Relaxed structures: amorphous SiO2/HfO2 with an oxide layer of 75% B and 25% Na

Each slab has the added oxide between SiO2 below and HfO2 above. Learned potentials melted, quenched and relaxed it. DFT then relaxed only its middle, for up to 12 steps.

A slab (B6Hf24Na2O106Si24), relaxed in r2SCAN:
162
Lattice="10.5 0 0 0 10.5 0 0 0 29" pbc="T T F"
O 7.487 4.775 5.442
O 4.785 4.361 5.551
O 6.222 2.207 5.714
O 2.153 3.563 5.911
O 9.976 4.324 5.875
O 9.567 6.902 5.907
Si 6.265 3.812 6
O 1.538 8.068 6.127
O 0.274 1.742 6.201
Si 8.825 5.439 6.205
O 9.984 9.557 6.296
O 6.051 10.086 6.274
O 8.296 1.01 6.368
Si 0.625 3.317 6.445
Si 3.409 4.463 6.434
O 2.889 5.972 6.456
O 4.306 8.141 6.531
Si 10.488 8.053 6.645
Si 6.728 1.001 6.698
Si 9.77 0.587 6.788
Si 2.859 7.511 6.896
Si 5.507 8.925 7.277
O 6.395 3.799 7.621
O 8.242 5.737 7.691
O 6.797 7.999 7.715
O 0.604 3.731 7.999
O 3.838 4.085 7.968
O 6.477 1.127 8.326
O 0.049 7.833 8.297
O 9.853 0.628 8.395
Si 7.15 6.618 8.508
O 2.609 7.785 8.479
Si 5.287 4.387 8.63
O 4.895 9.647 8.595
O 5.663 5.964 8.696
Si 5.249 0.547 9.29
O 4.049 1.636 9.279
Si 1.277 8.098 9.32
O 1.415 1.612 9.436
Si 1.114 3.208 9.472
Si 0.286 0.479 9.658
O 1.086 9.611 9.835
O 2.508 3.787 10.029
O 5.186 3.789 10.095
O 7.688 6.849 10.112
Si 3.83 2.892 10.292
O 1.449 7.2 10.639
O 0.056 3.4 10.691
O 9.738 0.903 10.8
O 5.34 0.141 10.864
O 3.415 8.787 11.623
Si 10.186 2.169 11.703
Si 7.993 6.568 11.733
O 3.885 2.513 11.845
O 8.164 4.964 11.905
Si 2.438 7.498 11.898
Si 4.594 9.829 12.069
O 3.327 6.204 12.193
O 9.332 7.396 12.276
O 6.513 2.847 12.364
O 0.841 1.513 12.65
O 9.029 2.624 12.671
Si 7.835 3.676 12.842
O 5.824 9.132 12.807
O 10.411 9.784 12.753
Si 5.003 3.094 12.855
O 6.888 6.907 12.89
O 4.832 4.663 13.054
O 1.413 7.739 13.138
O 3.962 0.301 13.21
B 3.663 5.369 13.236
Si 10.362 8.234 13.215
B 0.407 0.416 13.379
Si 6.067 7.934 13.853
B 4.602 0.9 14.263
O 4.748 2.295 14.273
O 7.726 3.946 14.41
O 2.954 5.188 14.364
O 4.696 7.362 14.492
O 0.39 0.478 14.717
O 10 8.216 14.851
O 6.922 8.518 15.129
O 5.104 0.248 15.314
Hf 3.232 6.725 15.719
O 1.212 6.842 15.784
B 0.432 7.908 15.897
O 7.897 1.054 15.994
Na 3.534 3.357 15.961
Hf 7.42 3.283 16.242
Hf 9.827 0.059 16.304
Na 8.105 6.911 16.346
Hf 6.607 10.061 16.388
O 6.771 5.154 16.587
O 0.39 8.778 16.967
O 3.173 8.098 17.119
O 3.83 5.388 17.151
O 8.378 9.358 17.341
O 0.292 1.18 17.433
O 8.966 3.473 17.354
O 5.757 3.032 17.492
O 2.146 3.373 17.919
O 5.287 10.105 18.014
O 2.704 10.446 17.977
Hf 5.807 5.326 18.249
O 6.623 7.114 18.313
B 3.984 0.104 18.637
Hf 1.775 1.675 18.716
Hf 2.677 5.053 18.776
O 1.286 6.615 18.833
O 9.413 6.687 18.794
Hf 2.231 8.504 18.78
B 0.044 6.002 19.068
Hf 9.132 8.634 19.112
O 4.008 1.425 19.177
Hf 9.099 2.906 19.247
O 7.566 1.637 19.286
O 4.016 6.983 19.31
Hf 5.541 8.389 19.304
Hf 5.789 2.444 19.394
O 4.289 4.297 19.635
O 7.129 4.278 19.594
O 0.163 4.722 19.573
O 0.443 9.334 19.601
O 3.832 9.576 19.745
O 0.174 1.881 19.821
O 7.362 9.304 19.802
O 2.137 3.108 21.367
O 5.639 3.105 21.366
O 9.134 3.107 21.364
O 2.141 8.358 21.371
O 5.634 8.357 21.365
O 9.136 8.356 21.368
O 2.136 0.386 21.563
O 5.635 0.385 21.564
O 9.136 0.383 21.562
O 2.137 5.636 21.562
O 5.637 5.634 21.559
O 9.137 5.635 21.562
Hf 0.386 4.523 21.849
Hf 3.886 4.522 21.848
Hf 7.386 4.522 21.848
Hf 7.384 9.772 21.85
Hf 0.386 9.773 21.852
Hf 3.885 9.771 21.853
Hf 9.135 1.86 22.95
Hf 5.637 7.108 22.95
Hf 2.136 1.859 22.952
Hf 5.636 1.859 22.953
Hf 2.138 7.107 22.954
Hf 9.137 7.108 22.953
O 0.383 3.155 23.323
O 3.887 3.154 23.324
O 7.386 3.156 23.326
O 0.385 8.404 23.328
O 3.89 8.403 23.33
O 7.384 8.405 23.324
O 0.386 0.714 23.377
O 3.884 0.712 23.379
O 7.386 0.713 23.374
O 0.388 5.962 23.376
O 3.888 5.961 23.375
O 7.387 5.963 23.374

A slab (B6Hf24Na2O106Si24), relaxed in r2SCAN:
162
Lattice="10.5 0 0 0 10.5 0 0 0 28" pbc="T T F"
O 8.751 1.072 5.005
O 0.899 1.515 5.122
O 9.747 3.645 5.213
O 7.981 8.925 5.283
O 6.188 0.344 5.483
O 3.649 1.097 5.537
O 9.071 6.394 5.489
Si 9.928 2.061 5.593
Si 7.746 10.481 5.723
O 7.373 4.471 5.862
Si 8.949 4.845 5.995
Si 2.13 1.106 6.121
Si 8.864 7.868 6.165
O 10.311 8.581 6.244
Si 5.07 1.144 6.335
O 5.533 2.681 6.502
O 1.906 10.106 6.697
Si 6.373 3.944 7.012
O 9.815 1.931 7.222
O 8.029 0.079 7.328
O 2.064 2.247 7.254
O 5.334 5.141 7.353
Si 0.784 9.171 7.381
O 9.45 4.824 7.551
O 8.181 7.773 7.649
O 4.922 0.519 7.836
O 1.421 7.861 8.066
Si 9.256 0.728 8.161
O 7.304 3.575 8.306
O 10.433 10.126 8.393
O 3.167 4.187 8.503
Si 4.35 5.271 8.622
Si 2.384 2.801 8.717
O 3.718 6.763 8.701
Si 8.433 4.692 8.851
Si 2.11 6.994 9.199
Si 8.159 7.654 9.234
Si 4.598 0.667 9.449
O 1.232 5.634 9.354
O 7.702 6.076 9.372
O 3.479 1.845 9.496
O 8.596 0.99 9.59
O 1.11 3.021 9.66
O 7.285 8.963 9.692
O 9.674 7.818 9.761
O 5.111 4.818 9.997
O 9.437 4.317 10.067
O 6.079 0.803 10.166
Si 0.547 4.443 10.218
Si 7.479 10.482 10.278
O 3.936 10.021 10.443
O 1.718 7.817 10.568
Si 0.172 8.176 10.976
O 0.088 9.748 11.394
Si 5.028 4.999 11.6
O 8.229 10.307 11.718
O 0.964 4.687 11.755
B 9.58 0.042 11.866
O 5.196 6.567 11.86
O 7.745 7.463 12.011
Si 4.225 9.793 12.049
O 3.561 4.569 12.164
O 10.136 7.293 12.208
O 5.59 8.963 12.231
O 6.207 4.24 12.407
B 8.88 6.86 12.552
Si 6.225 7.537 12.633
O 9.969 1.09 12.653
O 4.484 0.724 12.808
Si 2.143 5.097 12.781
O 2.934 9.156 12.827
O 8.055 2.478 12.913
O 2.247 6.645 13.169
O 8.765 5.854 13.421
B 8.945 1.61 13.457
Si 6.857 3.343 13.599
Na 1.412 0.325 13.739
B 5.512 0.988 13.706
Si 2.498 8.033 13.97
O 5.632 2.348 14.06
O 1.887 4.28 14.148
O 6.33 0.084 14.229
O 6.265 7.139 14.205
B 1.026 3.311 14.647
O 8.876 1.122 14.723
O 1.138 8.592 14.682
O 10.194 3.446 14.762
O 7.392 4.11 14.927
O 3.681 7.876 15.029
O 8.646 8.227 14.989
O 1.7 2.195 15.097
Na 3.843 3.275 15.147
Hf 7.842 6.209 15.128
Hf 7.613 9.943 15.65
Hf 10.373 8.07 16.202
Hf 9.117 2.599 16.276
Hf 4.919 7.588 16.525
O 9.324 6.207 16.56
O 6.175 9.063 16.573
O 7.407 1.291 16.727
O 6.445 6.123 16.741
O 1.187 6.447 16.749
O 3.186 0.578 16.793
O 10.364 1.153 16.986
Hf 1.784 1.912 17.122
O 3.522 5.932 17.127
O 9.031 9.395 17.16
O 0.212 3.593 17.402
O 3.026 3.352 17.521
B 2.259 6.223 17.524
O 8.088 3.601 17.821
O 0.891 8.85 17.794
O 3.943 8.43 18.009
Hf 10.383 5.341 18.12
Hf 6.908 1.886 18.501
Hf 6.996 5.226 18.471
Hf 3.584 10.232 18.5
Hf 10.249 10.293 18.492
O 5.643 3.588 18.573
Hf 3.913 4.596 18.706
O 1.876 5.834 18.85
O 1.706 0.805 18.979
O 5.22 0.849 19.004
O 8.643 1.033 19.125
O 5.26 6.102 19.104
O 8.733 6.067 19.083
O 3.478 4.86 20.699
O 6.98 4.862 20.697
O 10.486 4.868 20.702
O 3.48 10.112 20.695
O 6.984 10.111 20.695
O 10.479 10.117 20.697
O 3.481 2.138 20.892
O 6.983 2.138 20.891
O 10.482 2.145 20.888
O 3.481 7.387 20.894
O 6.983 7.388 20.892
O 10.483 7.393 20.891
Hf 1.729 1.027 21.177
Hf 5.231 1.025 21.179
Hf 8.733 1.025 21.181
Hf 1.731 6.275 21.186
Hf 5.231 6.274 21.183
Hf 8.733 6.276 21.181
Hf 3.481 3.61 22.283
Hf 6.982 3.609 22.281
Hf 10.482 3.611 22.283
Hf 3.482 8.861 22.279
Hf 6.983 8.861 22.28
Hf 10.483 8.863 22.281
O 1.73 10.155 22.65
O 1.73 2.461 22.706
O 5.232 2.461 22.705
O 8.734 2.462 22.709
O 1.732 4.904 22.662
O 5.23 4.902 22.655
O 8.729 4.903 22.653
O 1.732 7.715 22.709
O 5.232 7.712 22.706
O 8.733 7.712 22.708
O 5.231 10.153 22.652
O 8.73 10.154 22.656

A slab (B6Hf24Na2O106Si24), relaxed in r2SCAN:
162
Lattice="10.5 0 0 0 10.5 0 0 0 29" pbc="T T F"
O 8.5 3.417 5.089
O 6.526 1.433 5.608
Si 7.221 2.867 6.009
O 3.839 0.305 6.177
O 5.876 3.805 6.222
Si 9.366 3.855 6.479
Si 5.399 0.698 6.574
O 9.153 5.465 6.631
O 0.466 3.497 6.699
O 6.089 9.77 6.842
O 1.533 9.385 7.029
Si 2.679 0.043 7.325
O 3.312 3.668 7.322
O 8.234 2.994 7.361
O 7.688 7.738 7.419
Si 4.943 3.433 7.532
O 1.906 1.447 7.557
Si 1.785 3.06 7.624
O 5.182 1.82 7.764
Si 8.811 6.591 7.752
O 10.291 7.312 7.944
Si 6.584 8.789 8.009
Si 1.046 8.331 8.207
O 5.242 8.067 8.632
O 5.672 4.279 8.712
O 2.461 7.602 8.651
O 3.459 9.999 8.671
O 8.081 5.749 8.95
O 1.367 3.552 9.12
O 7.314 9.8 9.058
Si 3.756 8.474 9.203
O 0.505 9.265 9.421
Si 6.898 4.864 9.661
O 9.046 0.775 10.129
Si 7.973 10.086 10.471
Si 1.813 3.202 10.613
O 7.649 3.763 10.63
O 6.154 5.934 10.612
O 3.398 2.963 10.794
O 3.686 8.392 10.813
O 8.806 8.722 10.808
O 0.964 1.876 10.941
Si 10.406 8.968 10.893
Si 10.077 1.201 11.309
O 0.64 7.698 11.541
O 1.399 4.4 11.594
O 7.142 0.022 11.803
B 6.346 6.615 11.768
O 6.054 7.953 11.777
O 0.026 10.254 11.932
O 5.36 1.87 12.127
Si 8.33 3.537 12.101
Si 4.577 8.469 12.165
O 9.166 2.135 12.265
Si 4.13 2.896 12.254
O 9.439 4.684 12.416
O 4.765 4.311 12.683
O 4.675 9.986 12.667
Si 5.909 0.514 12.773
Si 0.478 4.597 12.898
O 6.711 6.034 12.936
Si 0.676 7.536 13.147
O 3.031 2.405 13.325
O 7.241 3.526 13.28
O 4.038 7.584 13.41
Si 6.1 4.663 13.566
O 0.902 6.002 13.556
O 9.736 8.079 13.684
O 1.862 8.393 13.793
O 0.74 3.477 14.033
Na 8.677 10.274 13.997
O 6.431 0.626 14.313
B 3.037 7.865 14.306
Si 2.128 2.782 14.627
B 9.413 7.852 15.004
O 5.774 4.778 15.1
O 1.726 1.396 15.343
O 8.276 8.413 15.488
O 9.873 1.074 15.558
O 2.808 3.883 15.571
O 3.102 7.63 15.626
B 0.667 0.586 15.678
O 10.264 7.172 15.833
Si 5.67 0.701 15.85
O 4.838 2.075 15.892
O 0.852 9.818 16.118
O 4.981 9.772 16.061
Na 0.071 4.853 16.271
Hf 4.597 3.984 16.521
O 8.618 3.63 16.747
Hf 1.355 8.056 16.898
O 6.798 0.951 17.042
Hf 8.789 1.597 17.156
B 7.777 4.628 17.222
Hf 4.685 8.068 17.199
O 4.536 6.021 17.282
O 8.111 5.957 17.294
Hf 8.375 7.975 17.437
O 6.561 4.175 17.776
O 2.893 8.913 17.832
O 1.778 6.233 17.922
O 8.657 10.082 17.871
O 6.545 8.52 17.953
O 10.324 8.246 18.345
O 3.665 3.77 18.369
O 10.397 1.381 18.469
O 0.29 4.468 18.539
O 3.463 0.773 18.921
B 1.237 5.374 18.86
O 8.137 2.104 19.15
Hf 6.84 0.311 19.236
Hf 3.783 5.756 19.184
O 4.328 7.645 19.266
Hf 10.219 10.016 19.342
Hf 3.416 9.478 19.741
O 5.674 2.012 19.792
Hf 10.23 3.041 19.813
Hf 6.858 3.649 19.781
Hf 3.506 2.429 19.861
O 1.908 5.376 20.078
O 1.577 2.527 20.193
O 5.323 9.99 20.247
O 8.662 4.427 20.265
O 5.201 4.839 20.256
O 1.53 9.93 20.259
O 8.505 10.197 20.301
O 3.407 3.507 21.908
O 6.904 3.511 21.911
O 10.41 3.515 21.907
O 3.409 8.759 21.899
O 6.909 8.763 21.904
O 10.408 8.765 21.907
O 3.41 0.786 22.102
O 6.911 0.79 22.096
O 10.41 0.791 22.094
O 3.408 6.033 22.095
O 6.91 6.038 22.098
O 10.407 6.042 22.105
Hf 1.655 4.923 22.39
Hf 5.158 4.918 22.389
Hf 8.659 4.925 22.392
Hf 1.659 10.173 22.386
Hf 5.16 10.172 22.386
Hf 8.66 10.174 22.386
Hf 3.409 2.256 23.492
Hf 6.91 2.256 23.492
Hf 10.41 2.258 23.488
Hf 3.41 7.507 23.483
Hf 6.91 7.509 23.487
Hf 10.409 7.512 23.492
O 1.658 1.108 23.915
O 5.162 1.109 23.913
O 8.66 1.108 23.914
O 1.655 3.55 23.864
O 5.155 3.551 23.868
O 8.661 3.55 23.862
O 1.661 6.361 23.916
O 5.159 6.36 23.909
O 8.657 6.362 23.921
O 1.661 8.802 23.858
O 5.158 8.801 23.857
O 8.658 8.803 23.86

A slab (B6Hf24Na2O106Si24), relaxed in r2SCAN:
162
Lattice="10.5 0 0 0 10.5 0 0 0 28" pbc="T T F"
O 1.021 2.878 5.091
O 8.848 3.365 5.07
O 9.662 0.844 5.221
O 8.934 8.699 5.218
O 3.728 3.622 5.256
O 1.872 5.429 5.277
O 8.555 5.945 5.3
O 5.6 1.878 5.559
Si 10.038 2.383 5.61
O 6.349 4.383 5.552
Si 2.183 3.877 5.686
Si 7.954 4.515 5.817
O 3.03 7.819 5.905
Si 5.149 3.364 6.004
Si 9.135 7.288 6.019
Si 8.817 10.15 5.953
O 4.617 9.996 6.073
O 7.244 10.468 6.069
Si 1.817 6.752 6.233
O 0.26 7.228 6.197
Si 5.798 0.552 6.449
Si 4.233 8.568 6.739
O 5.679 7.827 6.935
O 10.024 2.492 7.238
O 2.139 3.711 7.307
O 8.171 4.303 7.432
O 8.223 7.359 7.378
O 9.385 9.998 7.454
O 4.959 3.397 7.632
O 2.187 6.271 7.744
O 5.723 0.973 8.031
Si 6.803 7.678 8.104
Si 9.48 3.697 8.18
O 0.044 4.913 8.283
Si 1.66 4.864 8.339
O 3.749 8.803 8.254
O 1.15 9.013 8.251
Si 10.202 9.527 8.735
Si 5.3 2.344 8.832
O 6.518 6.341 8.968
Si 2.474 8.832 9.202
O 6.974 8.914 9.175
O 9.255 2.969 9.575
O 10.285 0.333 9.651
O 9.452 8.474 9.739
O 6.498 2.841 9.821
O 4.077 2.227 9.921
O 2.136 4.707 9.857
O 2.676 10.121 10.148
O 2.412 7.58 10.263
O 1.309 2.272 10.37
O 8.516 5.071 10.442
Si 7.154 5.901 10.393
Si 7.995 8.634 10.432
Si 0.204 1.204 10.911
Si 1.542 3.742 11.016
Si 9.165 3.589 11.107
O 5.975 5.078 11.144
O 7.478 7.287 11.165
Si 6.398 3.537 11.307
Si 3.894 2.378 11.55
O 0.132 4.252 11.629
O 9.564 1.965 11.715
Si 2.488 10.362 11.732
Si 2.697 7.422 11.836
O 7.945 9.542 11.797
O 0.966 0.252 11.998
O 2.818 3.515 12
O 7.798 3.42 12.092
O 3.519 0.97 12.232
O 5.332 2.729 12.202
O 4.04 6.823 12.454
O 2.865 8.978 12.501
O 1.412 6.856 12.652
Na 7.736 1.214 12.826
B 7.426 8.747 12.866
O 6.119 8.923 13.204
O 8.231 8.001 13.739
O 10.213 9.29 13.888
B 1.22 7.062 13.999
Hf 4.35 8.076 14.017
B 9.609 8.098 13.983
O 10.377 6.995 14.387
O 10.488 2.007 14.705
O 7.888 0.184 14.886
O 2.293 7.289 14.868
O 4.539 9.965 15.042
B 1.287 1.869 15.089
Na 10.094 4.346 15.063
Hf 9.819 0.125 15.307
O 1.667 0.525 15.378
O 2.092 2.929 15.359
O 5.568 7.52 15.362
Hf 6.452 9.386 15.476
Hf 3.286 0.225 16.632
O 9.682 9.142 16.628
O 4.529 1.805 16.728
O 1.206 5.197 16.767
O 3.833 5.259 16.953
Hf 2.516 6.832 17.012
O 8.749 4.792 17.087
O 3.387 8.707 17.104
O 9.486 1.365 17.233
Hf 2.518 3.599 17.205
O 6.245 9.513 17.365
O 2.161 1.64 17.664
B 8.428 0.898 18.042
O 7.196 1.372 18.021
B 8.005 4.098 18.01
O 6.619 3.975 18.105
O 0.983 7.167 18.22
Hf 10.284 5.312 18.389
Hf 5.339 1.878 18.487
Hf 5.157 5.365 18.531
O 6.164 6.998 18.501
Hf 4.952 8.581 18.52
Hf 10.167 8.687 18.467
O 1 3.582 18.648
Hf 0.466 1.511 18.676
O 1.049 10.14 18.714
O 4.216 0.119 18.817
O 3.982 3.482 18.92
O 3.63 6.9 18.943
O 8.83 3.622 19.022
O 9.113 6.955 19.017
O 8.878 10.484 18.994
O 10.187 1.748 20.621
O 4.94 1.751 20.64
O 4.938 5.25 20.64
O 10.188 5.243 20.625
O 4.94 8.745 20.639
O 10.188 8.749 20.623
O 2.412 1.747 20.828
O 7.659 1.744 20.824
O 2.413 5.244 20.83
O 7.658 5.246 20.818
O 2.414 8.749 20.829
O 7.659 8.744 20.815
Hf 3.53 3.495 21.126
Hf 8.776 3.496 21.103
Hf 3.531 6.997 21.123
Hf 8.778 6.995 21.102
Hf 3.528 10.498 21.122
Hf 8.776 10.495 21.102
Hf 0.935 1.745 22.211
Hf 6.195 1.743 22.222
Hf 0.939 5.242 22.213
Hf 6.195 5.245 22.219
Hf 0.939 8.746 22.21
Hf 6.197 8.742 22.217
O 10.143 0.001 22.576
O 2.087 3.492 22.647
O 4.901 3.499 22.599
O 7.343 3.496 22.635
O 10.145 3.494 22.578
O 2.086 6.995 22.639
O 4.899 6.997 22.599
O 7.344 6.995 22.633
O 10.146 6.996 22.577
O 2.084 10.495 22.643
O 4.899 10.498 22.594
O 7.343 10.489 22.636

A slab (B6Hf24Na2O106Si24), relaxed in r2SCAN:
162
Lattice="10.5 0 0 0 10.5 0 0 0 29" pbc="T T F"
O 0.058 4.29 5.408
O 0.013 8.662 5.4
O 9.067 2.102 5.516
O 8.322 10.027 5.478
O 1.52 6.485 5.65
O 8.272 7.332 5.673
O 2.578 8.879 5.739
O 6.614 1.457 5.797
O 2.605 4.09 5.773
O 8.034 4.657 5.87
Si 9.034 8.709 6.049
Si 9.26 3.594 6.077
Si 1.323 4.971 6.147
Si 1.286 8.006 6.128
Si 8.101 0.973 6.152
O 4.821 10.1 6.163
O 4.25 2.17 6.257
O 4.728 7.453 6.294
O 4.949 4.838 6.595
Si 3.943 8.838 6.59
Si 5.319 1.043 6.653
Si 3.852 3.66 6.685
Si 8.076 6.075 6.677
Si 5.199 6.271 7.3
O 6.773 6.34 7.561
O 9.481 3.463 7.694
O 1.049 8.034 7.74
O 9.126 8.83 7.674
O 8.233 0.871 7.775
O 1.112 4.947 7.775
O 9.29 6.03 7.758
O 5.707 0.946 8.243
O 3.523 3.583 8.245
O 3.565 8.89 8.169
Si 10.117 4.784 8.398
O 4.507 6.543 8.747
Si 10.39 8.672 8.676
Si 7.152 0.854 8.994
O 1.491 1.993 9.022
O 0.257 10.14 9.192
Si 3.86 7.876 9.391
Si 2.79 2.968 9.575
O 9.876 7.693 9.82
O 7.412 2.176 9.894
Si 0.709 0.939 9.999
O 10.094 4.709 9.988
O 7.336 10.099 10.008
O 2.454 7.532 10.129
O 2.663 4.302 10.533
O 4.842 8.516 10.485
O 9.932 1.689 10.659
O 3.509 2.005 10.706
Si 8.454 2.147 11.13
O 1.651 0.358 11.191
Si 9.655 7.722 11.398
Si 9.543 4.807 11.501
Si 7.564 9.978 11.621
Si 2.169 7.564 11.718
O 8.459 3.63 11.757
O 8.968 6.306 11.793
Si 3.029 0.946 11.891
Si 3.347 4.838 11.913
O 4.901 5.324 11.866
O 8.842 9.016 11.9
O 0.627 7.935 12
O 4.382 0.08 12.068
Si 4.743 8.898 12.087
O 7.919 1 12.18
O 2.455 6.127 12.369
O 0.286 4.575 12.502
O 3.041 8.674 12.472
O 6.352 9.432 12.477
B 5.505 6.186 12.802
O 5.105 7.472 12.9
O 3.258 3.727 13.116
O 2.505 1.178 13.416
Na 0.878 9.764 13.431
O 6.547 5.732 13.589
B 0.15 4.821 13.842
Na 5.746 0.767 13.889
B 3.397 4.181 14.411
O 9.396 4.684 14.428
O 1.184 5.109 14.638
O 3.83 5.449 14.63
O 0.667 7.789 14.59
O 0.503 2.134 15.155
Hf 7.685 5.784 15.161
Hf 2.354 6.659 15.252
Hf 2.321 1.331 15.43
O 4.086 0.125 15.455
O 3.176 3.333 15.499
O 8.98 7.267 15.508
O 3.567 8.232 15.509
B 10.314 7.484 15.579
B 4.4 9.337 15.7
Hf 9.875 3.345 16.125
O 7.907 4.087 16.253
O 5.58 8.951 16.301
O 1.383 10.231 16.285
O 6.155 5.947 16.596
O 0.575 7.314 16.819
O 0.605 4.475 17.146
O 3.018 6.092 17.117
Hf 4.875 7.388 17.318
O 6.452 2.076 17.404
O 2.819 1.904 17.578
O 9.502 2.123 17.633
Hf 2.799 3.997 17.58
Hf 6.45 4.056 17.72
Hf 1.133 9.117 17.865
O 3.288 9.046 18.099
B 6.52 0.995 18.209
O 7.57 0.131 18.307
O 4.569 4.143 18.276
O 8.968 6.488 18.322
O 9.668 9.296 18.43
Hf 0.326 5.95 18.522
Hf 3.557 0.375 18.71
O 6.233 7.752 18.699
Hf 9.37 0.835 18.993
O 5.473 0.773 19.125
Hf 8.11 8.052 19.118
O 1.155 0.286 19.16
O 1.786 4.505 19.33
O 1.242 7.534 19.417
O 7.064 4.353 19.508
O 8.104 1.714 20.403
O 0.059 2.287 20.572
O 3.24 10.489 20.625
O 10.312 5.66 20.673
O 8.025 6.711 20.817
O 4.609 5.926 20.933
O 8.197 9.542 20.872
O 5.513 9.3 21.014
Hf 1.402 0.749 21.214
Hf 1.116 4.094 21.178
Hf 6.1 4.407 21.199
Hf 6.542 0.645 21.281
O 5.405 2.485 21.354
Hf 1.008 7.356 21.436
O 0.55 9.325 21.55
O 2.429 2.645 21.705
Hf 6.68 7.829 21.961
Hf 9.1 2.33 22.124
O 7.733 3.825 22.246
O 2.044 5.551 22.184
Hf 8.888 5.638 22.341
Hf 3.888 9.465 22.417
O 6.61 5.901 22.648
O 2.591 7.879 22.643
Hf 9.273 9.609 22.583
O 10.421 0.881 22.735
Hf 3.898 6.138 22.748
O 7.922 0.787 22.79
Hf 4.015 2.236 22.787
O 10.196 4.019 22.767
O 9.972 7.298 22.827
O 2.693 0.528 22.947
O 5.206 0.546 22.907
O 4.977 7.851 23.18
O 4.346 4.186 23.262
O 7.739 8.587 23.354

A slab (B6Hf24Na2O106Si24), relaxed in r2SCAN:
162
Lattice="10.5 0 0 0 10.5 0 0 0 28" pbc="T T F"
O 4.976 3.59 5.118
O 7.311 4.863 5.169
O 5.118 6.359 5.178
O 6.064 8.851 5.23
O 5.819 0.955 5.319
O 8.697 2.614 5.424
O 8.28 0.032 5.45
O 0.345 1.408 5.496
O 3.318 1.573 5.596
Si 5.746 4.946 5.634
O 3.46 8.271 5.833
Si 4.845 2.131 5.87
O 9.864 5.05 5.927
Si 5.002 7.804 5.908
Si 6.719 10.214 5.855
Si 9.296 1.217 6
Si 8.514 4.124 5.981
Si 1.825 1.175 6.174
O 1.703 10.051 6.179
O 1.164 7.209 6.385
Si 2.095 8.552 6.66
Si 0.31 5.913 6.959
O 5.679 4.941 7.267
O 5.481 2.404 7.38
O 1.847 2.175 7.462
O 7.958 3.794 7.478
O 5.318 7.782 7.508
O 6.62 9.999 7.492
O 9.252 0.925 7.629
O 1.253 4.799 7.691
Si 6.4 3.652 7.951
O 9.771 6.56 7.984
O 2.117 8.838 8.258
Si 1.799 3.466 8.44
Si 5.643 9.071 8.441
O 8.858 8.914 8.658
O 4.357 10.012 8.759
Si 8.982 0.011 8.944
O 7.328 6.514 9.129
Si 8.801 7.323 9.059
O 3.057 3.985 9.363
O 6.387 3.513 9.51
Si 3.036 9.532 9.518
O 0.852 2.653 9.567
O 10.34 0.149 9.779
O 6.388 8.819 9.78
O 7.809 0.599 9.918
O 2.307 0.337 10.128
Si 0.921 1.204 10.312
O 8.89 7.107 10.735
Si 7.335 6.479 10.802
O 3.902 8.743 10.783
Si 3.236 4.207 10.989
Si 6.277 3.624 11.092
Si 5.535 8.806 11.151
Si 7.346 0.731 11.469
O 4.708 3.707 11.458
O 7.113 4.996 11.456
O 3.127 5.737 11.528
O 6.848 2.253 11.733
O 2.048 3.413 11.699
O 6.252 7.408 11.667
O 0.561 1.353 11.907
O 6.125 10.169 11.857
O 8.574 0.382 12.483
O 0.263 9.422 12.643
B 1.157 3.219 12.726
O 10.35 3.647 12.716
Si 10.17 0.413 12.921
Si 3.021 6.219 13.089
O 1.88 7.347 13.13
O 4.463 6.781 13.569
Si 1.076 8.591 13.775
B 9.583 3.812 13.873
O 4.369 9.124 13.917
O 1.71 2.837 13.951
O 8.387 3.125 13.973
O 2.714 4.991 14.105
B 5.046 7.907 14.076
O 2.167 9.655 14.407
O 10.25 0.835 14.471
Na 7.708 10.095 14.646
B 2.182 3.869 14.702
Na 7.996 6.204 14.717
B 7.247 3.06 14.769
O 10.01 4.684 14.811
O 6.181 7.922 14.774
B 3.45 9.627 14.805
O 0.028 8.127 14.876
O 6.579 4.207 15.091
O 6.798 1.84 15.26
O 2.036 3.773 16.064
O 3.879 10.043 16.095
Hf 0.024 0.925 16.517
O 9.18 9.884 16.545
O 4.494 2.93 16.592
O 4.208 6.437 16.569
O 1.414 6.462 16.586
Hf 5.5 1.146 16.73
O 9.752 2.857 16.697
Hf 0.215 4.794 16.736
Hf 5.468 4.775 16.719
O 6.723 6.401 16.681
O 9.375 6.421 16.669
O 1.245 9.836 16.726
O 6.481 9.871 16.662
Hf 5.604 8.046 16.876
Hf 0.201 8.094 16.902
O 1.719 1.438 17.78
Hf 2.915 3.036 17.98
O 7.009 4.36 17.992
O 6.974 1.385 18.065
Hf 2.804 6.408 18.07
Hf 8.087 6.35 18.148
Hf 7.997 9.917 18.131
Hf 2.754 9.956 18.055
Hf 8.378 2.876 18.165
O 1.685 4.623 18.349
O 4.227 1.056 18.443
O 6.952 8.127 18.404
O 1.732 8.152 18.405
O 4.23 8.342 18.411
O 9.493 1.053 18.527
O 4.277 4.712 18.516
O 9.497 4.684 18.556
O 9.438 8.191 18.563
O 3.102 2.923 20.201
O 8.353 2.919 20.201
O 3.104 6.416 20.196
O 8.352 6.421 20.196
O 3.102 9.932 20.194
O 8.35 9.931 20.192
O 0.377 2.921 20.4
O 5.628 2.917 20.39
O 0.374 6.418 20.393
O 5.626 6.414 20.397
O 0.375 9.922 20.39
O 5.624 9.917 20.393
Hf 4.509 1.168 20.682
Hf 9.759 1.171 20.685
Hf 4.509 4.664 20.687
Hf 9.761 4.667 20.688
Hf 4.515 8.166 20.683
Hf 9.762 8.171 20.68
Hf 1.845 2.919 21.787
Hf 7.092 2.915 21.783
Hf 1.847 6.418 21.779
Hf 7.097 6.415 21.782
Hf 1.846 9.922 21.777
Hf 7.097 9.919 21.779
O 3.139 8.171 22.149
O 8.389 8.172 22.149
O 0.693 1.168 22.211
O 3.135 1.171 22.156
O 5.942 1.168 22.208
O 8.384 1.167 22.157
O 0.696 4.672 22.214
O 3.137 4.67 22.16
O 5.945 4.663 22.212
O 8.384 4.67 22.156
O 0.7 8.17 22.202
O 5.95 8.166 22.208
